Relaxed crystal structures

GeV3OS4 (Amm2), relaxed in r2SCAN+rVV10:
{"group": "Amm2", "cell": {"a": 13.44, "b": 3.546, "c": 5.782}, "sites": [["Ge", "2a", 0, 0, 0], ["V", "2b", 0.5, 0, 0.3485], ["V", "4c", 0.2718, 0, 0.3466], ["O", "2a", 0, 0, 0.6624], ["S", "4c", 0.1768, 0, 0.0058], ["S", "4c", 0.3871, 0, 0.689]]}

GeV3OS4 (P2), relaxed in r2SCAN+rVV10:
{"group": "P2", "cell": {"a": 5.752, "b": 3.435, "c": 14.826, "beta": 96.62}, "sites": [["Ge", "2e", 0.0979, 0, 0.7882], ["V", "1a", 0, 0.5628, 0], ["V", "1c", 0.5, 0.0026, 0], ["V", "2e", 0.2017, 0.4881, 0.5742], ["V", "2e", 0.3028, 0.0266, 0.4263], ["O", "1b", 0, 0.0194, 0.5], ["O", "1d", 0.5, 0.5002, 0.5], ["S", "2e", 0.1053, 0.5234, 0.3299], ["S", "2e", 0.1965, 0.0509, 0.0963], ["S", "2e", 0.3017, 0.5196, 0.9009], ["S", "2e", 0.3906, 0.9882, 0.6686]]}

GeV2S4 (Pm), relaxed in r2SCAN+rVV10:
{"group": "Pm", "cell": {"a": 5.937, "b": 3.546, "c": 6.405, "beta": 107.39}, "sites": [["Ge", "1a", 0, 0, 0], ["V", "1a", 0.4721, 0, 0.5016], ["V", "1b", 0.8906, 0.5, 0.4871], ["S", "1a", 0.1566, 0, 0.6908], ["S", "1a", 0.6806, 0, 0.2512], ["S", "1b", 0.1923, 0.5, 0.2823], ["S", "1b", 0.6739, 0.5, 0.7395]]}

GeV3OS4 (P-1), relaxed in r2SCAN+rVV10:
{"group": "P-1", "cell": {"a": 6.837, "b": 6.889, "c": 24.152, "alpha": 100.96, "beta": 80.65, "gamma": 120.02}, "sites": [["Ge", "2i", 0.308, 0.9713, -0.0022], ["Ge", "2i", 0.0165, 0.3128, -0.0562], ["Ge", "2i", 0.6936, 0.6633, -0.0024], ["O", "2i", -0.0394, 0.9381, 0.1015], ["O", "2i", 0.2088, 0.3686, 0.0791], ["O", "2i", 0.7441, 1.1438, 0.0783], ["V", "2i", -0.0371, 0.1846, 0.1133], ["S", "2i", 0.4402, 0.2425, 0.1968], ["S", "2i", 0.9376, 0.2542, 0.2102], ["S", "2i", 0.4343, 0.7541, 0.2103], ["S", "2i", 0.9407, 0.7393, 0.1983], ["V", "2i", 0.1077, 0.0863, 0.2565], ["V", "2i", 0.5606, 0.1234, 0.2615], ["V", "2i", 0.0742, 0.636, 0.2624], ["V", "2i", 0.5996, 0.5918, 0.2555], ["S", "2i", 0.2293, 0.4682, 0.3173], ["S", "2i", 0.7281, 0.4784, 0.322], ["S", "2i", 0.2294, 0.9797, 0.3242], ["S", "2i", 0.7358, 0.9748, 0.317], ["V", "2i", 0.0377, 1.178, 0.3816], ["V", "2i", 0.5415, 0.6747, 0.3786], ["S", "2i", 0.3462, 0.3847, 0.4448], ["S", "2i", 0.8588, 0.3829, 0.4361], ["S", "2i", 0.3586, 0.8787, 0.4363], ["S", "2i", 0.8454, 0.8849, 0.4452], ["V", "2i", -0.0207, 0.2636, 0.5038], ["V", "2i", 0.5225, 0.2353, 0.495]]}

GeV3OS4 (P-1), relaxed in r2SCAN+rVV10:
{"group": "P-1", "cell": {"a": 5.932, "b": 6.826, "c": 29.595, "alpha": 83.53, "beta": 91.54, "gamma": 89.33}, "sites": [["V", "1a", 0, 0, 0], ["V", "1c", 0, 0.5, 0], ["S", "2i", 0.3459, -0.0202, 0.0449], ["S", "2i", 0.3427, 0.4802, 0.0457], ["S", "2i", 0.8522, 0.2261, 0.0518], ["S", "2i", 0.8521, 0.7279, 0.0517], ["V", "2i", 0.0584, -0.0467, 0.0988], ["V", "2i", 0.05, 0.4535, 0.0997], ["V", "2i", 0.4926, 0.2087, 0.0935], ["V", "2i", 0.4936, 0.7092, 0.094], ["S", "2i", 0.7025, -0.0706, 0.1436], ["S", "2i", 0.6986, 0.4309, 0.1418], ["S", "2i", 0.2049, 0.187, 0.1492], ["S", "2i", 0.2052, 0.6792, 0.1485], ["V", "2i", 0.5518, 0.1595, 0.1957], ["V", "2i", 0.5503, 0.6411, 0.1965], ["V", "2i", 0.0429, -0.0857, 0.1971], ["S", "2i", 0.3936, -0.1169, 0.2435], ["S", "2i", 0.3937, 0.379, 0.2463], ["S", "2i", 0.8881, 0.1413, 0.2441], ["S", "2i", 0.8871, 0.6363, 0.2439], ["V", "2i", 0.0417, -0.1248, 0.2993], ["V", "2i", 0.047, 0.3543, 0.2952], ["V", "2i", 0.573, 0.1097, 0.2962], ["V", "2i", 0.5874, 0.597, 0.2978], ["S", "2i", 0.7318, -0.1671, 0.3429], ["S", "2i", 0.7396, 0.3311, 0.3442], ["S", "2i", 0.2356, 0.0929, 0.3392], ["S", "2i", 0.2349, 0.5921, 0.3338], ["O", "2i", 0.9915, 1.0104, 0.4332], ["O", "2i", 0.4936, 1.01, 0.4335], ["O", "2i", 0.9881, 0.5541, 0.4329], ["O", "2i", 0.489, 0.5543, 0.4331], ["Ge", "2i", 0.2449, 0.0867, 0.4604], ["Ge", "2i", 0.2434, 0.4519, 0.4604], ["Ge", "2i", 0.7454, 0.0864, 0.461], ["Ge", "2i", 0.7438, 0.452, 0.4607]]}

GeO (Cmcm), no spin, relaxed in r2SCAN+rVV10:
{"group": "Cmcm", "cell": {"a": 2.962, "b": 12.549, "c": 6.895}, "sites": [["Ge", "8f", 0, 0.0923, 0.0671], ["O", "8f", 0, 0.655, 0.9747]]}

GeV3OS4 (P3), relaxed in r2SCAN+rVV10:
{"group": "P3", "cell": {"a": 5.949, "c": 38.994}, "sites": [["V", "3d", 0.5064, 0.0083, 0], ["O", "3d", 0.3609, 0.1925, 0.031], ["O", "1b", "1/3", "2/3", 0.0205], ["V", "1c", "2/3", "1/3", 0.0696], ["Ge", "1a", 0, 0, 0.0526], ["Ge", "1b", "1/3", "2/3", 0.0895], ["S", "3d", 0.3425, 0.025, 0.1151], ["V", "1a", 0, 0, 0.1519], ["V", "1c", "2/3", "1/3", 0.1533], ["S", "3d", 0.6695, 0.0017, 0.1893], ["V", "1a", 0, 0, 0.2267], ["V", "1b", "1/3", "2/3", 0.2239], ["V", "1c", "2/3", "1/3", 0.2278], ["S", "3d", 0.3346, -0.0025, 0.2623], ["Ge", "1a", 0, 0, 0.3343], ["Ge", "1b", "1/3", "2/3", 0.2983], ["S", "3d", 0.6707, -0.0014, 0.3699], ["V", "1a", 0, 0, 0.4093], ["V", "1b", "1/3", "2/3", 0.4063], ["V", "1c", "2/3", "1/3", 0.4033], ["S", "3d", 0.3387, 0.0034, 0.4428], ["Ge", "1b", "1/3", "2/3", 0.5142], ["Ge", "1c", "2/3", "1/3", 0.4782], ["S", "3d", 0.6639, -0.0028, 0.5502], ["V", "1a", 0, 0, 0.5853], ["V", "1b", "1/3", "2/3", 0.5889], ["V", "1c", "2/3", "1/3", 0.5844], ["S", "3d", 0.3343, 0.0041, 0.6233], ["V", "1a", 0, 0, 0.6599], ["V", "1c", "2/3", "1/3", 0.6608], ["S", "3d", 0.6698, 0.0007, 0.697], ["V", "1a", 0, 0, 0.7364], ["V", "1b", "1/3", "2/3", 0.7329], ["V", "1c", "2/3", "1/3", 0.7351], ["S", "3d", 0.3329, -0.008, 0.7694], ["V", "1b", "1/3", "2/3", 0.8077], ["S", "3d", 0.6834, 0.0089, 0.8413], ["V", "3d", 0.3526, -0.0263, 0.8749], ["S", "1a", 0, 0, 0.904], ["S", "1b", "1/3", "2/3", 0.9129], ["Ge", "1c", "2/3", "1/3", 0.9184], ["Ge", "1a", 0, 0, 0.9602], ["O", "3d", 0.165, 0.8421, 0.9743], ["O", "1c", "2/3", "1/3", 0.9683]]}

GeV3OS4 (Pbam), relaxed in r2SCAN+rVV10:
{"group": "Pbam", "cell": {"a": 12.344, "b": 14.025, "c": 3.403}, "sites": [["Ge", "4g", 0.2444, 0.4109, 0], ["V", "2a", 0, 0, 0], ["V", "2d", 0, 0.5, 0.5], ["V", "4g", 0.0758, 0.7182, 0], ["V", "4h", 0.1064, 0.1701, 0.5], ["O", "4g", 0.0252, 0.1541, 0], ["S", "4g", 0.1258, 0.5463, 0], ["S", "4h", 0.051, 0.3347, 0.5], ["S", "4h", 0.1445, 0.0002, 0.5], ["S", "4h", 0.2115, 0.7413, 0.5]]}

GeV3OS4 (P-1), relaxed in r2SCAN+rVV10:
{"group": "P-1", "cell": {"a": 6.861, "b": 6.946, "c": 29.288, "alpha": 85.16, "beta": 93.04, "gamma": 120.62}, "sites": [["Ge", "2i", 0.3585, 1.0256, 0.0255], ["Ge", "2i", -0.0248, 0.3092, 0.0088], ["Ge", "2i", 0.6779, 0.6738, 0.0117], ["O", "2i", 0.2043, 0.9716, 0.0834], ["O", "2i", 0.0006, 0.2275, 0.0689], ["O", "2i", 0.7042, 0.7266, 0.0723], ["Ge", "2i", 0.9458, 0.9642, 0.0929], ["O", "2i", 0.6051, 0.2, 0.0638], ["V", "2i", 0.5044, 0.1844, 0.1187], ["S", "2i", 0.8934, 0.9043, 0.1684], ["S", "2i", 0.3955, 0.8896, 0.1699], ["S", "2i", 0.8764, 0.3982, 0.1552], ["S", "2i", 0.3859, 0.3931, 0.1563], ["V", "2i", 0.2537, 0.0852, 0.2123], ["V", "2i", 0.7422, 0.09, 0.2118], ["V", "2i", 0.1955, 0.5146, 0.2056], ["V", "2i", 0.7053, 0.5186, 0.2068], ["S", "2i", 0.0652, 0.2071, 0.2605], ["S", "2i", 0.5692, 0.2116, 0.2621], ["S", "2i", 0.0572, 0.7009, 0.2545], ["S", "2i", 0.5558, 0.7001, 0.254], ["V", "2i", 0.2327, 0.5297, 0.3061], ["V", "2i", 0.7304, 0.5331, 0.3062], ["S", "2i", 0.8976, 0.8558, 0.3515], ["S", "2i", 0.3974, 0.8548, 0.3512], ["S", "2i", 0.9094, 0.3649, 0.3587], ["S", "2i", 0.4089, 0.3646, 0.3589], ["V", "2i", 0.2205, -0.0162, 0.3993], ["V", "2i", 0.7197, -0.0155, 0.3992], ["V", "2i", 0.2618, 0.5475, 0.4071], ["V", "2i", 0.7628, 0.5481, 0.4074], ["S", "2i", 0.0732, 0.1669, 0.4476], ["S", "2i", 0.5733, 0.1672, 0.4477], ["S", "2i", 0.0848, 0.6762, 0.4552], ["S", "2i", 0.5844, 0.6766, 0.4551], ["V", "2i", 0.2501, 0.0001, 0.5]]}

GeV3OS4 (Pm), relaxed in r2SCAN+rVV10:
{"group": "Pm", "cell": {"a": 5.897, "b": 3.457, "c": 29.284, "beta": 88.99}, "sites": [["S", "1a", 0.333, 0, 0.002], ["S", "1b", 0.8435, 0.5, 1.0164], ["V", "1a", 1.0344, 0, 0.0585], ["V", "1b", 0.4668, 0.5, 0.051], ["S", "1a", 0.6587, 0, 0.0999], ["S", "1b", 0.1726, 0.5, 0.1063], ["V", "1b", -0.4893, 0.5, 0.1527], ["S", "1a", 0.3516, 0, 0.2039], ["S", "1b", 0.8485, 0.5, 0.1967], ["V", "1a", -0.0216, 0, 0.2449], ["V", "1b", 0.5454, 0.5, 0.2514], ["S", "1a", 0.6759, 0, 0.2996], ["S", "1b", 0.1728, 0.5, 0.2928], ["V", "1a", 0.0134, 1, 0.3434], ["S", "1a", 0.3534, 0, 0.3907], ["S", "1b", 0.8571, 0.5, 0.3966], ["V", "1a", 1.0501, 0, 0.4431], ["V", "1b", 0.4874, 0.5, 0.4398], ["S", "1a", 0.679, 0, 0.4848], ["S", "1b", 0.179, 0.5, 0.4911], ["V", "1a", 0.6714, 0, 0.568], ["V", "1b", 0.1814, 0.5, 0.571], ["O", "1a", 1.005, 0, 0.5779], ["O", "1b", 0.5153, 0.5, 0.5812], ["O", "1a", 0.6679, 0, 0.6425], ["O", "1b", 0.1731, 0.5, 0.6422], ["V", "1a", 1.0026, 0, 0.6488], ["V", "1b", 0.5085, 0.5, 0.6537], ["S", "1a", 0.0282, 0, 0.7283], ["S", "1b", 0.531, 0.5, 0.7426], ["Ge", "1a", 0.3577, 0, 0.7913], ["Ge", "1b", 0.9008, 0.5, 0.7779], ["S", "1a", 0.6789, 0, 0.8482], ["S", "1b", 0.1962, 0.5, 0.8934], ["Ge", "1a", 0.0311, 0, 0.9416], ["Ge", "1b", 0.5943, 0.5, 0.9027]]}

GeV3OS4 (P2/m), relaxed in r2SCAN+rVV10:
{"group": "P2/m", "cell": {"a": 5.893, "b": 3.432, "c": 59.261, "beta": 90.67}, "sites": [["V", "2m", 0.2003, 0, 0.0128], ["O", "2m", 0.8927, 0, 0.0184], ["O", "2n", 0.3264, 0.5, 0.0175], ["V", "2m", 0.8648, 0, 0.052], ["V", "2n", 0.3937, 0.5, 0.0511], ["O", "2m", 0.2136, 0, 0.0484], ["O", "2n", 0.7165, 0.5, 0.0513], ["S", "2m", 0.877, 0, 0.0943], ["S", "2n", 0.3752, 0.5, 0.091], ["V", "2m", 0.2438, 0, 0.1145], ["V", "2n", 0.6831, 0.5, 0.1164], ["S", "2m", 0.5444, 0, 0.1408], ["S", "2n", 0.0501, 0.5, 0.1382], ["V", "2m", 0.2049, 0, 0.1645], ["S", "2m", 0.8668, 0, 0.1859], ["S", "2n", 0.3628, 0.5, 0.1895], ["V", "2m", 0.1687, 0, 0.2132], ["V", "2n", 0.7368, 0.5, 0.2098], ["S", "2m", 0.5391, 0, 0.2335], ["S", "2n", 0.0342, 0.5, 0.2371], ["V", "2n", 0.6967, 0.5, 0.2589], ["S", "2m", 0.8548, 0, 0.2846], ["S", "2n", 0.3555, 0.5, 0.2814], ["V", "2m", 0.2233, 0, 0.3051], ["V", "2n", 0.6692, 0.5, 0.3079], ["S", "2m", 0.5273, 0, 0.3314], ["S", "2n", 0.0282, 0.5, 0.3313], ["V", "2m", 0.2013, 0, 0.3545], ["S", "2m", 0.9511, 0, 0.3903], ["S", "2n", 0.4641, 0.5, 0.3754], ["Ge", "2m", 0.5383, 0, 0.4023], ["Ge", "2n", 1.1081, 0.5, 0.4146], ["S", "2m", 0.2409, 0, 0.4697], ["S", "2n", 0.7779, 0.5, 0.4397], ["Ge", "2m", 0.8383, 0, 0.4671], ["Ge", "2n", 0.2787, 0.5, 0.498]]}

GeV3OS4 (P-1), relaxed in r2SCAN+rVV10:
{"group": "P-1", "cell": {"a": 6.791, "b": 6.802, "c": 29.406, "alpha": 88.47, "beta": 95.15, "gamma": 119.71}, "sites": [["O", "2i", 0.2003, 0.3703, 0.0367], ["O", "2i", 0.6661, 0.8577, 0.033], ["O", "2i", 0.2197, 0.8613, 0.0339], ["O", "2i", 0.6672, 0.3113, 0.0247], ["V", "2i", 0.3616, 0.1854, 0.0377], ["V", "2i", 0.8556, 0.182, 0.0368], ["Ge", "2i", 0.3621, 0.6893, 0.0443], ["S", "2i", 0.3912, 0.1958, 0.1181], ["S", "2i", 0.8823, 0.192, 0.117], ["S", "2i", 0.3938, 0.693, 0.1237], ["S", "2i", 0.8921, 0.6921, 0.1224], ["V", "2i", 0.0752, 0.0432, 0.165], ["V", "2i", 0.5883, 0.0595, 0.1659], ["V", "2i", 1.0568, 0.5029, 0.1675], ["V", "2i", 0.5877, 0.5095, 0.1681], ["S", "2i", 0.2661, 0.3667, 0.2155], ["S", "2i", 0.7632, 0.3629, 0.2189], ["S", "2i", 0.2612, 0.867, 0.213], ["S", "2i", 0.759, 0.8688, 0.214], ["V", "2i", 0.1184, 0.04, 0.2629], ["V", "2i", 0.6053, 0.0293, 0.2649], ["S", "2i", 0.4665, 0.1978, 0.317], ["S", "2i", 0.9613, 0.1997, 0.3147], ["S", "2i", 0.4642, 0.6963, 0.3114], ["S", "2i", 0.9634, 0.7029, 0.3088], ["V", "2i", 1.1234, 1.0032, 0.3625], ["V", "2i", 0.6444, 1.0006, 0.3647], ["V", "2i", 0.1575, 0.563, 0.3593], ["V", "2i", 0.6819, 0.5742, 0.3599], ["S", "2i", 0.3432, 0.376, 0.401], ["S", "2i", 0.8409, 0.3608, 0.4064], ["S", "2i", 0.3337, 0.8753, 0.4116], ["S", "2i", 0.8434, 0.8642, 0.4155], ["Ge", "2i", 0.3219, 0.979, 0.4843], ["Ge", "2i", -0.0255, 0.3372, 0.4795], ["Ge", "2i", 0.6658, 0.6572, 0.5223]]}

GeV3OS4 (P-1), relaxed in r2SCAN+rVV10:
{"group": "P-1", "cell": {"a": 6.87, "b": 6.821, "c": 29.948, "alpha": 89.06, "beta": 94.73, "gamma": 120.3}, "sites": [["O", "2i", 0.1868, 0.3478, 0.0359], ["O", "2i", 0.6657, 0.8603, 0.0317], ["O", "2i", 0.218, 0.8597, 0.0318], ["O", "2i", 0.6623, 0.3051, 0.0271], ["V", "2i", 0.3541, 0.1808, 0.0355], ["V", "2i", 0.8519, 0.1813, 0.0355], ["V", "2i", 0.3562, 0.6811, 0.043], ["S", "2i", 0.394, 0.1971, 0.1159], ["S", "2i", 0.8864, 0.197, 0.1159], ["S", "2i", 0.3917, 0.6934, 0.1249], ["S", "2i", 0.8964, 0.7044, 0.1226], ["V", "2i", 0.0944, 0.0722, 0.1625], ["V", "2i", 0.592, 0.0668, 0.163], ["V", "2i", 0.048, 0.5123, 0.1664], ["V", "2i", 0.5843, 0.5125, 0.1664], ["S", "2i", 0.265, 0.3753, 0.2143], ["S", "2i", 0.7634, 0.3724, 0.2156], ["S", "2i", 0.2541, 0.8775, 0.2096], ["S", "2i", 0.7741, 0.878, 0.2099], ["V", "2i", 0.1144, 0.0381, 0.2652], ["Ge", "2i", 0.597, 0.0075, 0.2679], ["S", "2i", 0.4574, 0.1873, 0.3203], ["S", "2i", 0.9635, 0.1902, 0.3188], ["S", "2i", 0.4635, 0.6783, 0.3167], ["S", "2i", 0.9703, 0.6991, 0.3111], ["V", "2i", 0.124, 0.0004, 0.3642], ["V", "2i", 0.6432, -0.0057, 0.3686], ["V", "2i", 0.158, 0.557, 0.3622], ["V", "2i", 0.69, 0.5638, 0.3625], ["S", "2i", 0.3475, 0.3758, 0.4028], ["S", "2i", 0.8445, 0.3565, 0.4085], ["S", "2i", 0.3308, 0.8749, 0.4134], ["S", "2i", 0.8457, 0.8612, 0.4168], ["Ge", "2i", 0.3231, 0.98, 0.485], ["Ge", "2i", 0.9772, 0.3366, 0.4802], ["Ge", "2i", 0.6654, 0.6572, 0.522]]}

GeV3OS4 (P-1), relaxed in r2SCAN+rVV10:
{"group": "P-1", "cell": {"a": 6.77, "b": 6.886, "c": 29.426, "alpha": 88.78, "beta": 85.54, "gamma": 119.72}, "sites": [["O", "2i", 0.0969, 0.0422, 0.0391], ["O", "2i", 0.6445, 0.0258, 0.0305], ["O", "2i", 0.6398, 0.6273, 0.0294], ["O", "2i", 0.2148, 0.6186, 0.0345], ["V", "2i", 0.2903, 0.4049, 0.0354], ["V", "2i", 0.309, 0.9014, 0.0394], ["Ge", "2i", 0.7914, 0.8934, 0.0522], ["S", "2i", 0.7621, 0.3815, 0.1156], ["S", "2i", 0.2524, 0.3703, 0.1172], ["S", "2i", 0.7492, 0.8662, 0.1278], ["S", "2i", 0.262, 0.8719, 0.123], ["V", "2i", 0.4101, 0.2129, 0.1642], ["V", "2i", 0.9019, 0.2218, 0.165], ["V", "2i", 0.3706, 0.6487, 0.1692], ["V", "2i", 0.8933, 0.652, 0.1688], ["S", "2i", 0.5342, 0.4938, 0.2172], ["S", "2i", 0.0286, 0.4904, 0.2197], ["S", "2i", 0.5297, 0.0005, 0.2132], ["S", "2i", 0.0322, 0.0044, 0.2125], ["V", "2i", 0.3359, 0.145, 0.2635], ["V", "2i", 0.8278, 0.137, 0.2645], ["S", "2i", 0.6358, 0.2777, 0.3173], ["S", "2i", 0.1331, 0.2804, 0.3155], ["S", "2i", 0.6477, 0.7855, 0.3115], ["S", "2i", 0.1495, 0.7921, 0.3094], ["V", "2i", 0.2525, 0.0661, 0.3632], ["V", "2i", 0.7697, 0.063, 0.3649], ["V", "2i", 0.2949, 0.6256, 0.3594], ["V", "2i", 0.816, 0.6345, 0.3603], ["S", "2i", 0.4378, 0.4187, 0.4013], ["S", "2i", 0.9302, 0.4018, 0.4064], ["S", "2i", 0.4136, 0.9123, 0.412], ["S", "2i", 0.9181, 0.9014, 0.4157], ["Ge", "2i", 0.3354, 0.9864, 0.4846], ["Ge", "2i", 0.994, 0.3474, 0.4796], ["Ge", "2i", 0.6446, 0.6485, 0.522]]}

GeV3OS4 (C2/m), relaxed in r2SCAN+rVV10:
{"group": "C2/m", "cell": {"a": 13.015, "b": 3.311, "c": 27.272, "beta": 102.38}, "sites": [["Ge", "4i", 0.0483, 0, 0.4335], ["Ge", "4i", 0.3387, 0, 0.4578], ["V", "4i", -0.018, 0, 0.6643], ["V", "4i", 0.067, 0, 0.9014], ["V", "4i", 0.1579, 0, 0.142], ["V", "4i", 0.2042, 0, 0.7056], ["V", "4i", 0.2973, 0, 0.9462], ["V", "4i", 0.4336, 0, 0.7488], ["O", "4i", 0.0783, 0, 0.5446], ["O", "4i", 0.4035, 0, 0.5304], ["S", "4i", 0.0752, 0, 0.0559], ["S", "4i", 0.0626, 0, 0.7491], ["S", "4i", 0.1996, 0, 0.2361], ["S", "4i", 0.2145, 0, 0.8599], ["S", "4i", 0.3374, 0, 0.0396], ["S", "4i", 0.3904, 0, 0.3528], ["S", "4i", 0.3516, 0, 0.6617], ["S", "4i", 0.4736, 0, 0.843]]}

GeO (C2/m), no spin, relaxed in r2SCAN+rVV10:
{"group": "C2/m", "cell": {"a": 13.66, "b": 2.947, "c": 6.72, "beta": 110.22}, "sites": [["Ge", "4i", 0.8788, 0, 0.6785], ["Ge", "4i", 0.6264, 0, 0.8541], ["O", "4i", 0.9703, 0, 0.2322], ["O", "4i", 0.622, 0, 0.1381]]}
